Relaxed point defects in SnMgCa2Te4 (R-3m)

Each is one defect in a periodic cell, named by the atoms that it adds and removes. Nearby atoms may have rearranged, and its site needn't be the most stable one. Unless it was free, the lattice is the bulk crystal's, which may come from another functional.

One Mg vacancy (Ca32Mg15Sn16Te64, charge -2), relaxed in r2SCAN+rVV10:
127
Lattice="-17.618 0 0 -8.809 -15.2576 0 -8.809 5.0859 14.5707" pbc="T T T"
Sn -11.024 -11.425 0
Sn -6.598 -11.426 -0.001
Sn -13.215 -7.63 0
Sn -8.809 -7.63 0.021
Sn -4.404 -7.629 0
Sn -19.829 -3.833 0.001
Sn -15.405 -3.835 0
Sn -11.011 -3.816 0.021
Sn -6.606 -3.815 0.021
Sn -13.192 -0.002 -0.001
Sn -8.81 -0.001 0.001
Sn -4.427 -0.001 0.001
Sn 0 -0.001 -0.001
Te -26.427 -12.721 1.887
Te -22.023 -12.714 1.887
Te -17.619 -12.714 1.89
Te -13.214 -12.713 1.89
Te -24.22 -8.889 1.897
Te -19.818 -8.9 1.889
Te -15.415 -8.899 1.889
Te -11.014 -8.888 1.896
Te -22.027 -5.093 1.896
Te -17.616 -5.085 1.891
Te -13.204 -5.093 1.897
Te -8.808 -5.085 1.902
Te -19.814 -1.266 1.887
Te -15.42 -1.266 1.886
Te -11.001 -1.273 1.897
Te -6.616 -1.273 1.896
Ca -26.428 -10.189 3.779
Ca -22.026 -10.174 3.773
Ca -17.619 -10.171 3.766
Ca -13.21 -10.173 3.774
Ca -19.82 -6.353 3.775
Ca -15.416 -6.353 3.775
Ca -22.008 -2.534 3.78
Ca -17.619 -2.542 3.773
Ca -13.232 -2.533 3.78
Ca -19.821 1.272 3.773
Ca -15.417 1.273 3.772
Ca -11.018 1.27 3.774
Ca -6.605 1.27 3.774
Ca -24.26 -6.336 3.87
Ca -10.976 -6.336 3.871
Ca -8.811 -2.585 3.872
Te -26.426 -7.72 5.629
Te -24.145 -3.767 5.63
Te -11.094 -3.767 5.63
Te -28.645 -11.455 5.673
Te -24.21 -11.454 5.673
Te -19.813 -11.438 5.657
Te -15.424 -11.438 5.657
Te -21.996 -7.644 5.656
Te -17.618 -7.638 5.658
Te -13.24 -7.644 5.657
Te -19.804 -3.821 5.673
Te -15.436 -3.821 5.674
Te -22.021 0.019 5.673
Te -17.619 0.001 5.663
Te -13.219 0.02 5.673
Te -8.811 0.033 5.656
Mg -26.428 -12.711 7.278
Mg -19.826 -8.899 7.293
Mg -15.41 -8.899 7.292
Mg -28.583 -8.827 7.286
Mg -24.27 -8.829 7.284
Mg -22.111 -5.089 7.287
Mg -17.62 -5.087 7.286
Mg -13.129 -5.086 7.285
Mg -19.827 -1.276 7.279
Mg -15.412 -1.275 7.279
Mg -10.97 -1.346 7.287
Mg -6.653 -1.347 7.284
Mg -13.215 2.542 7.286
Mg -8.81 2.537 7.293
Mg -4.405 2.542 7.285
Te -26.427 -10.208 8.915
Te -22.02 -10.195 8.898
Te -17.618 -10.175 8.909
Te -13.216 -10.193 8.898
Te -24.145 -6.408 8.942
Te -19.803 -6.354 8.898
Te -15.434 -6.354 8.898
Te -11.09 -6.405 8.939
Te -21.998 -2.531 8.914
Te -17.62 -2.536 8.914
Te -13.243 -2.53 8.915
Te -8.811 -2.453 8.94
Te -19.813 1.263 8.913
Te -15.426 1.264 8.914
Te -11.028 1.279 8.898
Te -6.592 1.281 8.897
Ca -26.427 -7.59 10.699
Ca -24.262 -3.838 10.7
Ca -10.976 -3.837 10.7
Ca -28.633 -11.445 10.797
Ca -24.22 -11.445 10.798
Ca -19.82 -11.446 10.798
Ca -15.415 -11.446 10.798
Ca -22.006 -7.641 10.792
Ca -17.618 -7.632 10.798
Ca -13.228 -7.639 10.789
Ca -19.822 -3.822 10.797
Ca -15.418 -3.821 10.797
Ca -22.027 -0.002 10.797
Ca -17.619 -0.003 10.805
Ca -13.211 -0.001 10.798
Ca -8.809 0.016 10.79
Te -28.621 -8.901 12.674
Te -24.238 -8.901 12.674
Te -19.817 -8.907 12.685
Te -15.423 -8.906 12.683
Te -26.43 -5.089 12.668
Te -22.034 -5.082 12.675
Te -17.622 -5.09 12.681
Te -13.209 -5.08 12.675
Te -24.225 -1.286 12.675
Te -19.822 -1.275 12.683
Te -15.42 -1.275 12.683
Te -11.016 -1.284 12.674
Te -22.024 2.538 12.681
Te -17.62 2.539 12.683
Te -13.214 2.539 12.682
Te -8.81 2.547 12.683
Sn -28.631 -6.359 14.55
Sn -24.227 -6.359 14.551
Sn -26.428 -2.544 14.551
